Relaxed crystal structures

Pd5Te6 (C2/m), relaxed in r2SCAN:
{"group": "C2/m", "cell": {"a": 6.921, "b": 11.769, "c": 6.808, "beta": 109.24}, "sites": [["Pd", "2a", 0, 0, 0], ["Pd", "4g", 0, 0.338, 0], ["Pd", "4h", 0, 0.1716, 0.5], ["Te", "4i", 0.2378, 0, 0.7619], ["Te", "8j", 0.2319, 0.1764, 0.2401]]}

Pd4Te (Fdd2), relaxed in r2SCAN:
{"group": "Fdd2", "cell": {"a": 9.71, "b": 13.206, "c": 5.167}, "sites": [["Pd", "16b", 0.0548, 0.1977, 0], ["Pd", "16b", 0.0553, 0.1051, 0.5153], ["Te", "8a", 0, 0, 0.0886]]}
